Relaxed structures: Pn-3m SiC2N4(110) on R-3c AlF3(10-14)

1 cell of SiC2N4(110) on 2 of AlF3(10-14), with [001] along [20-2-1]; the film is strained by +4.3% and +2.1% in the plane and −4.9% along its normal. The learned potential PET-MAD placed the film on the substrate, for up to three pairs of terminations. DFT then relaxed up to 6 Å on each side of the interface, with the rest of the substrate held and the rest of the film rigid, and the same atoms of each slab alone.

The interface (32 Al, 16 C, 96 F, 32 N and 8 Si atoms), relaxed in r2SCAN+rVV10:
184
Lattice="0 6.9255 0 -9.5902 0 0 0 0 50.4" pbc="T T F"
F -6.761 4.644 7.117
F -1.966 4.644 7.117
F -7.792 1.222 7.18
F -2.997 1.222 7.18
Al -7.208 1.036 8.704
Al -2.413 1.036 8.704
Al -7.195 4.487 8.689
Al -2.4 4.487 8.689
F -6.686 2.762 8.821
F -1.89 2.762 8.821
F -7.676 6.228 8.825
F -2.881 6.228 8.825
F -5.689 0.614 9.554
F -0.893 0.614 9.554
F -8.694 4.067 9.555
F -3.899 4.067 9.555
F -6.201 4.794 10.135
F -1.406 4.794 10.135
F -8.18 1.339 10.161
F -3.385 1.339 10.161
Al -4.806 0.865 11.123
Al -0.011 0.865 11.123
Al -9.583 4.33 11.118
Al -4.788 4.33 11.118
F -9.085 6.067 11.141
F -4.29 6.067 11.141
F -5.294 2.599 11.153
F -0.499 2.599 11.153
F -6.263 0.437 12.085
F -1.468 0.437 12.085
F -8.127 3.915 12.093
F -3.332 3.915 12.093
F -8.654 1.125 12.636
F -3.859 1.125 12.636
F -5.745 4.593 12.627
F -0.95 4.593 12.627
Al -7.193 0.713 13.614
Al -2.398 0.713 13.614
F -6.708 2.445 13.614
F -1.913 2.445 13.614
Al -7.193 4.176 13.614
Al -2.398 4.176 13.614
F -7.677 5.907 13.614
F -2.882 5.907 13.614
F -5.752 0.306 14.609
F -0.957 0.306 14.609
F -8.634 3.769 14.609
F -3.839 3.769 14.609
F -8.149 0.977 15.114
F -3.354 0.977 15.114
F -6.236 4.44 15.114
F -1.441 4.44 15.114
Al -4.795 0.571 16.109
Al 0 0.571 16.109
F -5.28 2.302 16.109
F -0.484 2.302 16.109
Al -4.795 4.033 16.109
Al 0 4.033 16.109
F -9.106 5.765 16.109
F -4.311 5.765 16.109
F -6.236 0.164 17.104
F -1.441 0.164 17.104
F -8.149 3.627 17.104
F -3.354 3.627 17.104
F -8.634 0.835 17.608
F -3.839 0.835 17.608
F -5.752 4.298 17.608
F -0.957 4.298 17.608
Al -7.193 0.428 18.603
Al -2.398 0.428 18.603
F -6.708 2.159 18.603
F -1.913 2.159 18.603
Al -7.193 3.891 18.603
Al -2.398 3.891 18.603
F -7.677 5.622 18.603
F -2.882 5.622 18.603
F -5.752 0.021 19.598
F -0.957 0.021 19.598
F -8.634 3.484 19.598
F -3.839 3.484 19.598
F -8.149 0.692 20.102
F -3.354 0.692 20.102
F -6.236 4.155 20.102
F -1.441 4.155 20.102
Al -4.795 0.285 21.097
Al 0 0.285 21.097
F -5.28 2.017 21.097
F -0.484 2.017 21.097
Al -4.795 3.748 21.097
Al 0 3.748 21.097
F -9.106 5.479 21.097
F -4.311 5.479 21.097
F -3.367 3.329 22.112
F -8.168 3.373 22.129
F -1.459 6.802 22.052
F -6.204 6.786 22.178
F -8.648 0.534 22.602
F -3.843 0.562 22.607
F -5.747 4.029 22.572
F -0.96 4.02 22.6
F -6.724 1.872 23.513
F -1.862 1.88 23.53
Al -2.383 0.155 23.558
Al -7.146 3.603 23.598
Al -2.4 3.604 23.602
F -2.867 5.347 23.564
Al -7.24 0.166 23.652
F -7.631 5.335 23.655
F -0.969 6.58 24.522
F -8.533 3.062 24.663
F -3.73 3.239 24.715
F -5.899 0.026 24.85
F -6.165 3.799 25.034
F -8.277 0.392 25.113
F -3.246 0.558 25.097
F -1.372 3.795 25.102
F -4.341 5.4 25.69
Al -9.553 3.351 26.047
F -9.013 5.103 25.99
Al -4.652 0.187 26.092
F -0.582 1.59 26.137
Al -0.139 6.748 26.094
Al -4.753 3.745 26.207
F -4.943 1.937 26.346
N -1.618 5.947 27.088
C -2.322 5.024 27.326
N -3.092 4.019 27.52
F -5.798 4.131 27.469
F -8.597 0.184 27.588
F -9.203 3.27 27.667
F -4.695 6.821 27.723
N -6.873 1.618 29.041
Si -8.164 0.588 29.149
C -5.747 2.035 29.174
Si -3.306 3.452 29.17
N -4.632 2.444 29.336
N -1.947 2.561 29.628
C -0.941 1.92 29.666
N -9.533 1.246 29.811
N -7.817 6.029 29.806
N -3.455 4.783 30.189
C -7.394 5.32 30.684
C -2.851 5.582 30.861
N -6.954 4.575 31.516
N -2.262 6.411 31.511
Si -2.212 0.388 32.932
N -0.81 1.331 32.931
N -3.584 1.411 32.948
C -9.412 2.027 32.926
C -4.616 2.037 32.929
N -8.426 2.72 32.934
N -5.646 2.659 32.92
Si -7.028 3.667 32.933
N -7.079 4.683 34.276
N -2.145 6.27 34.254
C -7.016 5.499 35.158
C -2.22 5.48 35.154
N -6.961 6.31 36.047
N -2.302 4.689 36.061
Si -7.007 0.388 37.399
N -5.605 1.331 37.399
N -8.379 1.411 37.416
C -9.412 2.037 37.396
C -4.617 2.027 37.393
N -3.631 2.72 37.401
N -0.851 2.659 37.388
Si -2.233 3.667 37.4
N -2.284 4.683 38.744
N -6.94 6.27 38.721
C -7.094 5.14 39.107
C -2.633 5.586 39.422
N -7.229 4.006 39.506
N -3.087 6.506 40.112
Si -2.351 0.898 40.798
N -0.721 0.911 40.855
C -9.364 1.684 41.07
Si -7.103 3.448 41.124
N -8.403 2.332 41.235
N -5.675 2.467 41.161
C -4.524 2.26 41.255
N -3.3 2.084 41.424
N -7.111 4.604 42.249
C -6.665 5.671 42.768
N -6.289 6.682 43.265

The strained slab of Pn-3m SiC2N4(110) alone (16 C, 32 N and 8 Si atoms), relaxed in r2SCAN+rVV10:
56
Lattice="0 6.9255 0 -9.5902 0 0 0 0 28" pbc="T T F"
N -0.945 4.753 6.526
C -9.519 5.466 6.541
N -8.502 6.178 6.527
N -5.768 1.333 6.598
C -4.727 2.006 6.611
N -3.685 2.679 6.599
Si -7.281 0.488 7.157
Si -2.171 3.52 7.155
C -9.522 2.003 7.444
N -8.329 1.793 7.464
N -1.126 2.215 7.467
N -2.773 4.324 8.517
N -6.676 6.62 8.521
C -2.523 5.34 9.133
C -6.879 5.594 9.137
N -7.039 4.574 9.748
N -2.314 6.354 9.741
Si -2.257 0.356 11.147
N -0.856 1.299 11.146
C -9.458 1.996 11.141
C -4.662 2.005 11.144
N -5.692 2.627 11.136
N -8.472 2.689 11.148
Si -7.074 3.635 11.148
N -3.63 1.379 11.163
N -7.125 4.651 12.492
N -2.191 6.238 12.469
C -2.266 5.448 13.369
C -7.062 5.467 13.373
N -2.348 4.657 14.276
N -7.007 6.278 14.262
Si -7.053 0.356 15.614
N -5.651 1.299 15.614
N -8.425 1.379 15.631
C -9.457 2.005 15.611
C -4.663 1.996 15.608
N -0.897 2.627 15.603
N -3.677 2.689 15.616
Si -2.279 3.635 15.615
N -6.986 6.238 16.936
N -2.33 4.651 16.959
C -7.14 5.108 17.322
C -2.679 5.554 17.637
N -7.275 3.974 17.721
N -3.133 6.474 18.327
Si -2.397 0.867 19.013
N -0.767 0.879 19.07
C -9.41 1.652 19.285
Si -7.149 3.417 19.339
N -5.721 2.436 19.376
C -4.57 2.228 19.47
N -8.449 2.3 19.45
N -3.346 2.053 19.639
N -7.157 4.573 20.464
C -6.711 5.639 20.983
N -6.335 6.65 21.48

The interface (32 Al, 16 C, 96 F, 32 N and 8 Si atoms), relaxed in r2SCAN+rVV10:
184
Lattice="0 6.9255 0 -9.5902 0 0 0 0 50.4" pbc="T T F"
F -7.52 1.108 7.016
F -2.725 1.108 7.016
F -6.388 4.782 7.252
F -1.593 4.782 7.252
Al -7.21 1 8.626
Al -2.415 1 8.626
F -6.756 2.754 8.746
F -1.961 2.754 8.746
Al -7.179 4.502 8.683
Al -2.384 4.502 8.683
F -7.77 6.205 8.767
F -2.975 6.205 8.767
F -5.715 0.606 9.521
F -0.92 0.606 9.521
F -8.71 4.073 9.52
F -3.915 4.073 9.52
F -8.21 1.327 10.073
F -3.415 1.327 10.073
F -6.23 4.785 10.152
F -1.435 4.785 10.152
Al -4.813 0.862 11.086
Al -0.018 0.862 11.086
F -5.307 2.594 11.104
F -0.512 2.594 11.104
Al -9.578 4.321 11.096
Al -4.783 4.321 11.096
F -9.1 6.06 11.118
F -4.305 6.06 11.118
F -6.276 0.455 12.053
F -1.481 0.455 12.053
F -8.109 3.909 12.055
F -3.314 3.909 12.055
F -8.633 1.135 12.584
F -3.838 1.135 12.584
F -5.738 4.587 12.61
F -0.943 4.587 12.61
Al -7.193 0.713 13.589
Al -2.398 0.713 13.589
F -6.708 2.445 13.589
F -1.913 2.445 13.589
Al -7.193 4.176 13.589
Al -2.398 4.176 13.589
F -7.677 5.907 13.589
F -2.882 5.907 13.589
F -5.752 0.306 14.584
F -0.957 0.306 14.584
F -8.634 3.769 14.584
F -3.839 3.769 14.584
F -8.149 0.977 15.088
F -3.354 0.977 15.088
F -6.236 4.44 15.088
F -1.441 4.44 15.088
Al -4.795 0.571 16.084
Al 0 0.571 16.084
F -5.28 2.302 16.084
F -0.484 2.302 16.084
Al -4.795 4.033 16.084
Al 0 4.033 16.084
F -9.106 5.765 16.084
F -4.311 5.765 16.084
F -6.236 0.164 17.079
F -1.441 0.164 17.079
F -8.149 3.627 17.079
F -3.354 3.627 17.079
F -8.634 0.835 17.583
F -3.839 0.835 17.583
F -5.752 4.298 17.583
F -0.957 4.298 17.583
Al -7.193 0.428 18.578
Al -2.398 0.428 18.578
F -6.708 2.159 18.578
F -1.913 2.159 18.578
Al -7.193 3.891 18.578
Al -2.398 3.891 18.578
F -7.677 5.622 18.578
F -2.882 5.622 18.578
F -5.752 0.021 19.573
F -0.957 0.021 19.573
F -8.634 3.484 19.573
F -3.839 3.484 19.573
F -8.149 0.692 20.077
F -3.354 0.692 20.077
F -6.236 4.155 20.077
F -1.441 4.155 20.077
Al -4.795 0.285 21.073
Al 0 0.285 21.073
F -5.28 2.017 21.073
F -0.484 2.017 21.073
Al -4.795 3.748 21.073
Al 0 3.748 21.073
F -9.106 5.479 21.073
F -4.311 5.479 21.073
F -6.255 6.796 22.024
F -8.162 3.33 22.085
F -3.371 3.367 22.1
F -1.406 6.789 22.145
F -0.949 4.033 22.549
F -8.644 0.549 22.585
F -3.857 0.539 22.572
F -5.753 4.028 22.582
Al -7.18 0.148 23.529
F -6.668 1.874 23.514
F -1.925 1.875 23.489
F -7.667 5.34 23.542
Al -2.447 0.169 23.619
Al -7.195 3.603 23.574
Al -2.351 3.605 23.573
F -2.839 5.338 23.627
F -5.767 6.573 24.495
F -3.735 3.053 24.641
F -8.517 3.249 24.693
F -1.105 0.027 24.816
F -1.366 3.801 25.009
F -3.49 0.394 25.082
F -8.043 0.547 25.066
F -6.177 3.816 25.073
F -9.13 5.401 25.655
Al -4.771 3.35 26.013
F -4.239 5.104 25.969
Al -9.451 0.185 26.058
F -5.401 1.595 26.088
Al -4.945 6.754 26.068
Al -9.545 3.749 26.178
F -0.141 1.94 26.305
N -6.423 5.958 27.07
C -7.122 5.027 27.293
F -0.995 4.136 27.44
N -7.889 4.023 27.49
F -3.825 0.208 27.563
F -4.432 3.249 27.63
F -9.512 6.814 27.685
N -2.098 1.637 29.02
Si -3.39 0.607 29.12
C -0.965 2.038 29.144
Si -8.115 3.463 29.139
N -9.43 2.428 29.287
N -6.737 2.61 29.624
C -5.742 1.95 29.659
N -4.756 1.263 29.797
N -3.032 6.042 29.759
N -8.303 4.793 30.156
C -2.694 5.338 30.679
C -7.754 5.606 30.857
N -2.329 4.601 31.549
N -7.219 6.445 31.536
Si -7.179 0.412 32.962
N -8.552 1.435 32.979
N -5.778 1.355 32.962
C -9.584 2.061 32.959
C -4.79 2.052 32.956
N -3.804 2.745 32.964
N -1.024 2.683 32.951
Si -2.406 3.691 32.963
N -2.457 4.707 34.307
N -7.113 6.294 34.284
C -7.188 5.504 35.184
C -2.394 5.523 35.188
N -7.27 4.713 36.091
N -2.339 6.334 36.077
Si -2.384 0.412 37.429
N -3.757 1.435 37.446
N -0.983 1.355 37.429
C -9.585 2.052 37.423
C -4.789 2.061 37.426
N -8.599 2.745 37.431
N -5.819 2.683 37.418
Si -7.201 3.691 37.43
N -7.252 4.707 38.774
N -2.318 6.294 38.751
C -2.472 5.164 39.137
N -2.607 4.03 39.537
C -7.601 5.61 39.452
N -8.056 6.53 40.142
Si -7.319 0.923 40.828
N -5.689 0.935 40.885
C -4.742 1.708 41.1
N -1.052 2.492 41.191
Si -2.48 3.473 41.154
C -9.492 2.284 41.285
N -3.781 2.356 41.266
N -8.268 2.109 41.454
N -2.489 4.629 42.279
C -2.042 5.695 42.798
N -1.667 6.706 43.295

The interface (32 Al, 16 C, 96 F, 32 N and 8 Si atoms), relaxed in r2SCAN+rVV10:
184
Lattice="0 6.9255 0 -9.5902 0 0 0 0 50.4" pbc="T T F"
F -7.95 1.26 7.038
F -3.155 1.26 7.038
F -6.472 4.708 7.018
F -1.677 4.708 7.018
Al -7.239 1.037 8.507
Al -2.444 1.037 8.507
Al -7.151 4.495 8.503
Al -2.356 4.495 8.503
F -6.693 2.757 8.607
F -1.898 2.757 8.607
F -7.683 6.22 8.605
F -2.888 6.22 8.605
F -5.718 0.62 9.366
F -0.922 0.62 9.366
F -8.667 4.078 9.366
F -3.872 4.078 9.366
F -8.187 1.332 9.975
F -3.392 1.332 9.975
F -6.195 4.795 9.966
F -1.4 4.795 9.966
Al -4.818 0.869 10.933
Al -0.022 0.869 10.933
Al -9.569 4.331 10.931
Al -4.774 4.331 10.931
F -5.299 2.608 10.954
F -0.504 2.608 10.954
F -9.09 6.071 10.953
F -4.295 6.071 10.953
F -6.269 0.449 11.898
F -1.473 0.449 11.898
F -8.12 3.911 11.9
F -3.325 3.911 11.9
F -8.658 1.129 12.45
F -3.863 1.129 12.45
F -5.729 4.591 12.448
F -0.934 4.591 12.448
Al -7.193 0.713 13.427
Al -2.398 0.713 13.427
F -6.708 2.445 13.427
F -1.913 2.445 13.427
Al -7.193 4.176 13.427
Al -2.398 4.176 13.427
F -7.677 5.907 13.427
F -2.882 5.907 13.427
F -5.752 0.306 14.422
F -0.957 0.306 14.422
F -8.634 3.769 14.422
F -3.839 3.769 14.422
F -8.149 0.977 14.926
F -3.354 0.977 14.926
F -6.236 4.44 14.926
F -1.441 4.44 14.926
Al -4.795 0.571 15.921
Al 0 0.571 15.921
F -5.28 2.302 15.921
F -0.484 2.302 15.921
Al -4.795 4.033 15.921
Al 0 4.033 15.921
F -9.106 5.765 15.921
F -4.311 5.765 15.921
F -6.236 0.164 16.917
F -1.441 0.164 16.917
F -8.149 3.627 16.917
F -3.354 3.627 16.917
F -8.634 0.835 17.421
F -3.839 0.835 17.421
F -5.752 4.298 17.421
F -0.957 4.298 17.421
Al -7.193 0.428 18.416
Al -2.398 0.428 18.416
F -6.708 2.159 18.416
F -1.913 2.159 18.416
Al -7.193 3.891 18.416
Al -2.398 3.891 18.416
F -7.677 5.622 18.416
F -2.882 5.622 18.416
F -5.752 0.021 19.411
F -0.957 0.021 19.411
F -8.634 3.484 19.411
F -3.839 3.484 19.411
F -8.149 0.692 19.915
F -3.354 0.692 19.915
F -6.236 4.155 19.915
F -1.441 4.155 19.915
Al -4.795 0.285 20.91
Al 0 0.285 20.91
F -5.28 2.017 20.91
F -0.484 2.017 20.91
Al -4.795 3.748 20.91
Al 0 3.748 20.91
F -9.106 5.479 20.91
F -4.311 5.479 20.91
F -8.11 3.334 21.84
F -6.227 6.798 21.938
F -1.455 6.791 21.883
F -3.367 3.371 21.957
F -3.831 0.532 22.432
F -8.641 0.561 22.389
F -5.727 4.013 22.433
F -0.942 4.026 22.428
Al -7.252 0.139 23.424
Al -2.348 0.154 23.409
F -6.666 1.856 23.385
F -1.927 1.899 23.389
Al -7.193 3.58 23.357
F -7.68 5.31 23.386
Al -2.368 3.625 23.45
F -2.88 5.346 23.477
F -8.665 3.133 24.24
F -0.93 6.757 24.367
F -3.809 3.189 24.511
F -5.826 6.61 24.473
F -8.201 0.435 24.87
F -3.34 0.433 24.94
F -6.298 3.807 24.937
F -1.449 3.84 24.978
Al -4.749 0.008 25.816
Al -9.441 3.462 25.788
F -9.192 5.196 25.763
F -5.405 1.636 25.893
Al -4.878 3.394 25.881
Al -0.058 0.006 26.048
F -0.505 1.837 25.998
F -4.559 5.201 25.991
F -8.146 3.28 26.843
F -1.536 6.554 26.817
F -4.217 3.184 27.383
N -8.445 0.203 27.472
F -4.427 0.081 27.612
C -8.524 1.075 28.288
N -0.891 4.089 28.715
C -1.909 4.72 28.917
N -5.754 5.325 29.135
N -2.936 5.331 29.101
Si -4.345 6.201 29.132
N -8.569 1.934 29.162
C -6.861 4.935 29.456
Si -9.192 3.392 29.649
N -7.947 4.558 29.793
N -4.325 0.556 30.192
C -4.791 1.429 30.894
N -0.297 3.03 31.193
C -0.449 1.845 31.444
N -0.631 0.664 31.647
N -5.238 2.313 31.574
Si -5.301 3.273 32.981
N -6.699 4.22 32.981
N -3.918 4.281 32.968
C -7.685 4.912 32.974
C -2.889 4.903 32.977
N -1.857 5.529 32.996
N -8.672 5.609 32.979
Si -0.484 6.552 32.98
N -0.418 0.67 34.301
N -5.352 2.257 34.324
C -5.289 1.441 35.206
C -0.493 1.46 35.202
N -5.234 0.63 36.095
N -0.575 2.251 36.108
Si -0.505 3.273 37.448
N -1.904 4.22 37.449
N -8.714 4.281 37.435
C -7.684 4.903 37.444
C -2.89 4.912 37.441
N -3.877 5.609 37.447
Si -5.279 6.552 37.447
N -6.652 5.529 37.463
N -5.213 0.67 38.769
N -0.557 2.257 38.791
C -5.367 1.8 39.155
C -0.906 1.354 39.47
N -5.501 2.934 39.554
N -1.36 0.434 40.16
Si -0.623 6.041 40.846
N -8.584 6.029 40.903
C -7.637 5.256 41.118
Si -5.375 3.492 41.172
N -3.947 4.472 41.209
N -6.676 4.608 41.283
C -2.797 4.68 41.303
N -1.573 4.856 41.472
N -5.384 2.336 42.297
C -4.937 1.269 42.816
N -4.561 0.258 43.313
